Relaxed structures: amorphous Si63Y37 oxynitride with 17% N

A learned potential made each cell by melting and quenching, and DFT then relaxed it at 0 K.

A cell of the glass, with its volume free (N10O52Si23Y14), relaxed in r2SCAN+rVV10:
99
Lattice="10.9506 0 0 0 10.9506 0 0 0 10.9506" pbc="T T T"
O 9.285 4.997 0.041
O 6.948 4.032 0.059
O 5.179 6.004 0.053
O 0.755 5.985 0.204
O 10.567 0.397 0.269
Si 2.519 3.05 0.275
Si 3.603 5.73 0.306
Si 6.705 5.63 0.399
O 7.426 9.413 0.381
Si 6.828 10.893 0.457
Y 2.008 0.231 0.633
Si 9.529 1.366 1.004
O 1.321 2.33 1.097
O 9.78 7.512 1.105
O 7.973 0.897 1.199
N 3.211 4.337 1.179
O 3.272 7.068 1.214
O 5.612 0.014 1.554
Y 1.02 7.682 1.564
N 7.219 6.156 1.931
Y 9.528 5.344 2.201
Y 7.977 8.356 2.216
O 9.893 1.905 2.48
O 1.545 0.181 2.797
Si 3.683 4.185 2.842
O 5.124 4.969 2.954
O 5.616 8.705 2.979
O 2.507 8.758 2.968
O 7.884 3.931 3.059
Si 5.767 10.329 3.067
Y 1.07 2.304 3.274
Si 6.766 5.122 3.287
O 0.004 9.104 3.388
N 3.448 2.694 3.503
O 0.303 4.466 3.461
Y 4.041 7.341 3.474
O 7.323 10.523 3.524
O 2.747 5.372 3.642
Y 7.97 1.741 3.673
O 9.228 7.131 3.66
Si 1.506 9.815 3.719
O 4.641 0.182 3.915
O 0.797 6.901 4.205
Si 4.554 1.771 4.383
Si 10.418 7.886 4.434
O 6.06 2.357 4.496
Si 1.265 5.337 4.454
N 6.886 5.595 4.885
O 0.874 1.738 5.29
O 1.772 9.904 5.262
O 9.084 2.167 5.587
O 4.462 6.606 5.742
O 10.078 8.495 5.839
Si 6.109 6.596 5.934
O 4.029 1.598 5.97
O 6.497 8.2 6.043
N 1.464 4.949 6.063
Si 10.561 1.838 6.236
O 9.651 5.063 6.332
Y 7.841 4.05 6.566
O 4.389 9.784 6.699
Y 2.56 10.77 6.975
O 10.596 0.479 7.138
Si 0.084 4.74 7.085
Si 5.722 9.124 7.196
Si 4.755 2.227 7.303
Y 3.273 5.535 7.309
O 10.894 3.025 7.397
O 4.477 3.783 7.415
Y 9.2 9.595 7.4
O 6.384 1.932 7.511
O 6.571 5.953 7.451
O 6.883 10.298 7.504
O 8.347 7.766 8.281
O 4.053 1.209 8.39
O 2.286 8.813 8.36
Si 7.017 0.709 8.47
N 0.325 5.579 8.534
Si 6.913 7.118 8.627
N 5.569 8.127 8.582
O 8.591 0.682 8.722
O 8.364 3.774 8.702
O 10.575 8.936 9.014
O 1.344 0.098 9.197
Y 10.585 1.543 9.166
Si 1.118 9.416 9.314
N 2.968 5.928 9.672
Si 1.362 5.287 9.8
O 1.634 3.644 9.941
Y 9.757 6.914 9.88
Y 3.807 8.236 9.946
N 6.174 0.66 9.961
Si 4.443 0.834 9.981
O 7.376 6.469 10.077
Si 8.417 3.828 10.286
O 3.84 10.32 10.362
O 9.306 2.53 10.796
N 3.575 1.835 10.935
O 1.526 9 10.861

A cell of the glass, with its volume free (N11O51Si24Y13), relaxed in r2SCAN+rVV10:
99
Lattice="10.8698 0 0 0 10.8698 0 0 0 10.8698" pbc="T T T"
O 6.866 7.863 0.088
O 1.105 1.801 0.292
O 3.501 3.985 0.366
O 1.959 8.26 0.455
Y 0.022 6.988 0.617
O 9.509 0.433 0.68
N 0.074 4.52 0.878
O 4.65 9.351 0.864
N 6.735 0.691 1.152
O 6.031 4.515 1.152
Y 0.961 10.559 1.25
O 8.402 3.413 1.366
Si 4.459 4.473 1.593
Si 8.202 0.111 1.731
Y 7.117 6.361 1.769
Si 9.74 4.149 2.044
O 3.946 5.994 1.97
O 10.829 8.585 2.021
O 8.301 9.515 2.325
O 2.714 0.306 2.595
Y 6.697 2.559 2.617
O 4.482 3.443 2.835
N 9.071 5.575 2.753
O 5.986 8.077 2.906
Y 4.712 10.068 2.921
O 8.562 1.143 2.973
O 10.285 3.041 3.15
O 1.606 6.323 3.233
Si 3.215 6.76 3.219
O 3.302 8.361 3.378
N 0.245 0.263 3.464
Si 9.99 1.547 3.736
Y 9.819 9.069 3.728
O 5.916 0.694 3.91
Si 1.887 0.602 4.014
O 6.288 5.759 3.971
Si 6.376 7.36 4.302
Si 8.892 6.035 4.382
O 8.044 7.507 4.411
O 1.781 2.186 4.539
O 10.314 6.905 4.639
Si 0.904 6.194 4.692
O 3.711 6.218 4.661
Y 4.579 4.184 4.949
N 6.756 2.931 4.961
O 0.708 4.698 5.248
N 2.751 10.574 5.187
O 9.59 1.512 5.272
Si 6.134 1.389 5.367
O 5.732 8.128 5.557
N 8.635 5.058 5.71
Y 3.512 8.409 5.715
Si 1.526 3.256 5.753
O 1.476 7.276 5.818
O 4.629 1.617 5.99
Si 7.435 3.969 6.131
O 2.914 3.873 6.2
O 7.013 0.525 6.41
Si 3.582 0.415 6.517
O 5.955 4.585 6.735
O 0.455 2.788 6.87
O 4.464 9.976 6.996
Y 8.994 1.188 7.186
Y 10.14 4.44 7.399
Si 0.946 7.531 7.389
Y 6.576 9.334 7.387
O 8.116 3.291 7.498
O 8.719 9.84 7.514
O 0.159 8.913 7.58
O 2.768 1.042 7.742
O 4.496 6.405 7.74
O 2.448 7.952 7.908
O 0.289 6.242 8.01
Si 5.278 5.009 8.146
O 7.353 7.532 8.423
Si 9.831 9.399 8.612
O 4.024 4.054 8.677
Si 3.533 7.151 8.795
O 10.228 0.119 9.102
O 6.308 5.1 9.313
O 1.618 3.689 9.557
N 6.31 10.135 9.573
O 7.889 1.39 9.66
Y 3.111 1.611 9.698
N 9.939 2.819 9.727
O 2.706 6.105 9.734
N 4.3 8.243 9.727
Si 2.962 4.533 9.804
Si 8.129 7.422 9.814
N 9.573 8.336 9.888
O 5.305 1.847 10.039
Si 9.502 1.229 10.103
Y 7.718 3.791 10.168
Si 6.443 0.743 10.336
Si 5.699 8.901 10.465
O 2.683 10.536 10.527
O 8.524 6.022 10.626
Si 0.433 3.236 10.697
Si 3.241 9.058 10.816

A cell of the glass, with its volume free (N11O54Si24Y15), relaxed in r2SCAN+rVV10:
104
Lattice="11.2185 0 0 0 11.2185 0 0 0 11.2185" pbc="T T T"
O 11.161 3.641 0.046
Si 10.301 7.842 0.041
N 3.066 8.96 0.138
O 9.438 6.493 0.218
Y 7.222 6.685 0.341
Si 8.399 9.861 0.25
O 1.845 5.064 0.425
Si 3.317 5.655 0.559
O 4.193 4.223 0.67
O 0.498 7.596 0.773
O 9.844 9.227 0.827
Si 5.745 10.252 0.768
Y 1.926 2.837 0.919
O 9.802 1.284 1.137
O 4.692 0.161 1.242
O 2.108 0.545 1.219
N 5.417 8.628 1.329
Y 11.18 5.48 1.45
Y 0.883 9.832 1.414
N 7.303 10.181 1.528
Si 3.74 8.383 1.573
N 3.397 6.733 1.928
O 6.385 5.213 2.007
Si 6.688 8.81 2.545
Si 10.539 1.317 2.585
O 0.44 2.52 2.599
N 7.651 7.449 2.646
Y 5.162 3.466 2.654
O 3.131 9.307 2.824
O 3.127 2.537 2.887
O 11.195 11.099 2.88
O 1.601 4.997 3.038
Y 3.467 0.394 3.053
Si 7.141 5.94 3.263
Si 2.851 5.964 3.34
O 10.607 6.452 3.305
O 8.452 4.958 3.49
O 5.47 1.263 3.621
O 9.453 1.818 3.742
O 4.021 4.96 3.866
O 5.968 9.143 3.952
Si 9.774 5.534 4.273
Y 1.645 3.3 4.412
O 10.63 4.145 4.624
O 2.48 7.048 4.559
O 6.364 6.115 4.695
O 5.94 3.4 4.865
Si 9.993 2.666 5.008
Y 4.065 8.88 5.01
Si 5.671 1.828 5.121
O 2.792 10.711 5.531
O 0.121 1.968 5.61
Y 7.668 7.796 5.598
O 9.272 6.187 5.658
O 4.173 1.764 5.869
O 2.412 4.823 5.925
Y 4.754 4.768 5.984
O 7.942 9.934 5.985
O 5.106 10.637 6.013
O 8.882 3.006 6.122
Si 2.08 6.397 6.099
N 6.825 1.244 6.222
Si 6.681 10.789 6.431
O 5.669 8.1 6.482
Si 3.614 0.376 6.658
O 0.711 6.772 6.76
O 3.416 7.106 6.81
Si 8.036 2.032 7.118
O 2.39 1.296 7.516
O 9.04 0.86 7.612
Si 4.859 7.345 7.635
O 8.572 7.764 7.638
Y 0.063 1.114 7.664
Y 10.052 6.25 7.711
O 5.41 5.851 7.884
O 3.794 3.578 8.004
O 11.199 10.071 7.996
O 6.632 10.348 8.064
O 4.079 11.005 8.246
O 7.36 3.014 8.269
Y 8.862 9.776 8.399
Si 2.528 2.676 8.524
N 0.951 3.216 8.539
Si 5.256 10.002 8.835
N 4.647 8.431 8.92
O 1.969 8.297 9.031
N 9.637 4.366 9.065
Si 0.671 9.267 9.229
Si 8.137 3.777 9.562
Y 4.914 4.493 9.624
Si 10.931 3.413 9.67
O 10.605 8.237 9.657
O 10.455 1.762 9.755
Si 3.306 7.97 9.995
O 2.976 2.187 10.065
O 7.05 4.877 10.137
N 3.834 6.382 10.348
O 0.987 10.372 10.372
O 5.479 10.516 10.361
N 8.685 11.057 10.359
O 7.868 8.579 10.562
Y 3.138 0.022 10.657
O 8.208 2.6 10.716
Si 9.254 1.328 10.826

A cell of the glass, with its volume free (N11O51Si24Y13), relaxed in r2SCAN+rVV10:
99
Lattice="10.8549 0 0 0 10.8549 0 0 0 10.8549" pbc="T T T"
O 8.597 1.108 0.231
O 4.605 9.167 0.223
O 10.626 2.6 0.325
O 6.534 3.669 0.259
Si 8.98 5.972 0.395
N 0.022 10.659 0.419
O 4.81 5.444 0.507
Si 4.211 10.641 0.629
O 7.345 6.262 0.704
Si 0.623 7.521 0.656
O 2.551 10.822 0.815
N 1.585 6.057 0.881
Si 7.896 10.637 0.948
Y 8.504 3.202 1.158
O 6.516 0.422 1.375
O 9.513 5.164 1.75
Si 10.491 9.97 1.982
N 0.303 8.44 2.111
O 8.86 10.179 2.15
O 4.421 0.183 2.225
O 2.679 4.062 2.396
Si 2.278 5.705 2.373
O 4.71 2.555 2.482
O 3.625 6.589 2.517
Si 5.779 1.139 2.681
O 7.051 2.27 2.819
Y 2.494 0.022 3.229
Y 5.671 6.407 3.23
O 0.248 10.851 3.272
O 6.178 8.45 3.354
Si 3.574 3.216 3.506
O 1.218 5.989 3.62
O 9.209 3.011 3.678
O 7.299 4.794 3.69
Y 9.934 5.194 3.93
Si 7.599 3.239 4.003
O 3.035 8.964 3.97
O 6.091 0.283 4.052
O 9.387 7.334 4.113
N 2.834 1.981 4.335
Y 0.821 8.007 4.291
O 4.215 4.333 4.539
Si 6.368 9.587 4.476
Y 10.682 1.537 4.954
O 7.906 9.494 5.053
O 0.471 3.645 5.257
N 4.615 6.83 5.301
Si 3.829 8.355 5.276
Si 8.781 8.138 5.394
O 7.149 2.707 5.453
O 5.225 9.243 5.673
O 1.682 0.389 5.845
Si 4.102 5.327 5.86
Si 2.887 1.529 5.997
O 9.707 5.398 6.22
O 10.232 8.397 6.181
N 2.503 8.274 6.334
O 7.835 7.287 6.384
O 10.044 0.196 6.576
O 4.222 0.878 6.582
O 9.491 2.761 6.611
Si 10.538 4.069 6.619
O 5.391 4.932 6.824
Si 7.895 2.564 6.898
N 2.748 5.387 6.914
O 2.485 2.706 7.064
Y 0.953 9.725 7.352
Si 2.494 7.039 7.53
Y 5.937 7.411 7.455
N 7.602 1.115 7.666
O 7.513 3.86 7.783
Si 9.094 0.371 7.874
Si 2.134 4.063 7.886
Y 9.716 6.778 8.007
Si 5.992 4.215 8.143
N 0.451 4.304 8.081
O 1.006 7.266 8.141
Y 5.411 0.669 8.283
O 3.796 7.248 8.538
O 6.27 9.441 8.474
O 8.973 9.696 8.501
O 5.172 2.978 8.733
O 10.074 1.153 8.96
O 7.767 7.439 8.977
O 1.756 10.711 9.086
O 6.114 5.484 9.175
Si 7.654 9.012 9.221
O 2.617 3.995 9.487
O 8.941 4.659 10.247
O 4.594 0.983 10.438
Y 0.456 4.56 10.355
Si 10.189 1.163 10.56
N 10.134 6.956 10.575
N 1.681 8.469 10.601
Si 1.511 10.107 10.554
Y 4.261 3.175 10.822
Si 6.307 5.25 10.799
Y 3.547 7.316 10.801
O 7.675 9.453 10.766

A cell of the glass, with its volume free (N10O52Si23Y14), relaxed in r2SCAN+rVV10:
99
Lattice="10.9043 0 0 0 10.9043 0 0 0 10.9043" pbc="T T T"
Y 9.722 4.516 0.367
O 0.902 3.505 0.456
O 6.658 1.714 0.59
O 4.295 4.517 0.667
Y 2.152 5.781 0.671
O 9.135 6.603 1.035
O 4.603 10.842 1.053
Si 0.932 1.939 1.193
Y 4.524 2.248 1.436
O 0.711 7.825 1.385
O 6.407 6.424 1.599
Y 8.427 1.679 1.957
N 2.369 1.814 2.045
Si 10.33 7.04 1.951
O 10.531 1.747 2.133
O 2.385 9.67 2.059
O 8.619 3.824 2.265
Si 3.927 10.127 2.332
O 0.236 5.652 2.512
O 4.729 8.705 2.595
O 3.048 6.698 3.071
Si 6.818 6.781 3.093
O 7.492 8.31 3.119
O 10.077 7.812 3.4
O 4.23 0.09 3.639
Si 2.515 2.427 3.585
Y 1.467 8.327 3.619
O 4.189 2.763 3.685
O 8.097 5.939 3.719
Si 4.308 7.583 3.669
O 7.399 0.957 3.823
Si 8.568 4.414 3.761
N 1.908 3.979 3.892
O 9.263 10.14 3.913
Si 0.627 4.972 4.009
Si 8.778 8.601 4.04
N 5.536 6.6 4.2
O 10.06 4.356 4.503
Y 4.037 4.793 4.458
O 7.592 3.526 4.667
Si 8.617 0.45 4.805
O 2.052 1.513 4.861
O 1.075 9.871 4.941
O 3.553 8.281 5.027
Y 5.598 0.496 5.221
O 0.942 6.142 5.159
O 9.681 1.493 5.308
Si 1.86 0.131 5.639
O 8.451 8.239 5.586
O 7.771 10.69 6.043
O 5.647 4.519 6.068
Si 6.892 3.499 6.166
O 3.252 5.674 6.336
N 5.834 9.011 6.309
Si 4.163 8.996 6.435
N 3.416 10.523 6.425
O 6.27 2.063 6.481
Y 10.204 3.091 6.568
Si 7.493 9.146 6.581
Si 1.669 5.694 6.665
Y 5.421 6.45 6.951
O 1.136 4.21 7.12
O 1.265 0.555 7.155
N 8.121 3.869 7.305
O 7.319 6.523 7.843
O 1.252 6.811 7.772
O 3.861 8.073 7.79
Si 2.719 0.243 7.882
O 3.345 1.808 7.962
O 9.816 5.927 8.059
O 8.092 9.102 8.067
Si 8.308 5.315 8.246
O 10.471 2.351 8.624
Si 0.025 6.84 8.888
O 5.726 0.996 9.017
Si 4.495 2.013 9.122
O 5.204 3.527 9.134
Y 1.646 3.049 9.228
O 2.808 10.303 9.198
Si 9.104 9.294 9.348
O 9.298 0.05 9.352
Y 7.407 2.728 9.383
N 5.017 6.215 9.361
Si 4.16 7.694 9.434
N 10.544 8.429 9.389
O 2.807 4.792 9.571
Si 10.209 1.297 9.868
N 8.01 4.841 9.864
Si 4.392 4.784 9.954
O 5.339 8.649 9.992
O 0.377 5.855 10.183
O 3.524 2.099 10.386
O 2.838 7.653 10.391
Y 7.05 6.931 10.563
O 8.045 9.072 10.603
Y 6.231 10.469 10.603
N 0.726 0.924 10.676
O 9.145 2.241 10.73
Y 1.499 9.494 10.783

A cell of the glass, with its volume free (N11O54Si24Y15), relaxed in r2SCAN+rVV10:
104
Lattice="11.1465 0 0 0 11.1465 0 0 0 11.1465" pbc="T T T"
O 4.84 10.826 0.082
O 8.442 3.502 0.207
N 6.152 6.101 0.163
Y 2.96 9.829 0.232
Si 5.633 1.058 0.29
O 1.343 6.258 0.349
O 9.704 0.066 0.395
O 9.849 5.905 0.618
O 4.222 8.154 0.688
O 0.732 9.834 0.719
O 10.995 2.577 0.835
Si 2.946 2.347 0.959
Si 5.627 7.48 0.965
O 6.917 8.726 1.12
O 2.286 0.882 1.183
O 4.627 2.108 1.231
Y 10.492 7.941 1.432
N 6.836 0.961 1.492
Y 0.613 4.586 1.684
Y 7.843 5.05 1.756
Y 0.166 0.655 2.015
O 2.463 3.413 2.105
Si 5.908 1.994 2.527
O 8.614 7.226 2.464
N 5.903 7.093 2.65
Si 7.293 8.143 2.673
N 6.327 3.607 2.776
O 9.992 9.812 2.758
O 9.768 4.23 2.855
O 9.572 1.527 3.09
O 0.748 8.225 3.388
Y 7.83 0.137 3.463
O 1.383 5.655 3.606
O 3.255 7.521 3.615
Si 10.004 2.929 3.807
Si 4.73 6.9 3.835
N 5.682 1.107 3.934
N 7.172 9.186 3.983
Si 11.046 9.579 3.989
O 0.838 10.905 4.043
O 0.485 2.786 4.104
O 4.562 5.285 4.095
Si 1.754 7.143 4.137
Si 5.912 4.244 4.256
Y 2.678 3.859 4.384
O 7.237 5.095 4.694
O 3.157 1.775 4.918
O 9.137 2.906 5.186
O 5.314 7.491 5.233
Si 4.787 1.64 5.258
Si 6.711 8.304 5.321
O 5.149 3.311 5.364
O 10.423 9.19 5.365
O 8.257 0.367 5.598
O 8.008 7.346 5.628
O 9.881 5.521 5.702
Si 8.314 5.742 5.739
Y 1.165 1.249 5.777
O 1.672 7.247 5.771
Si 8.817 1.749 6.309
O 1.993 4.144 6.437
O 4.932 0.995 6.714
Y 0.531 5.606 6.849
O 6.629 9.053 6.784
Y 8.973 9.712 6.753
N 10.283 1.204 7.043
O 7.762 5.352 7.233
O 1.694 10.729 7.158
O 7.768 2.37 7.332
Y 2.075 8.667 7.591
O 4.241 8.938 7.83
O 10.934 8.663 7.877
O 1.963 1.924 8.079
Si 5.752 8.516 8.154
O 8.551 7.786 8.321
Si 7.627 6.428 8.432
Y 4.932 0.091 8.626
Si 1.679 0.423 8.599
Si 9.978 0.776 8.634
N 6.015 6.899 8.634
Y 3.012 3.821 8.675
O 1.755 5.735 8.733
O 8.815 10.769 8.728
Si 10.048 8.043 9.041
Y 7.255 3.154 9.192
O 5.333 4.347 9.165
O 10.543 6.487 9.176
O 6.327 9.566 9.236
N 0.218 0.115 9.442
O 2.882 10.907 9.434
O 9.385 1.955 9.626
O 8.263 5.488 9.632
O 2.091 8.168 9.773
N 6.248 1.376 9.921
Si 5.296 5.826 9.889
O 10.601 4.099 10.007
O 3.696 6.004 10.115
Si 2.162 6.583 10.124
Si 9.809 5.481 10.215
N 9.881 8.817 10.508
O 2.819 2.985 10.64
Si 10.767 10.272 10.726
Y 7.693 10.465 10.731
Si 9.86 2.87 10.887
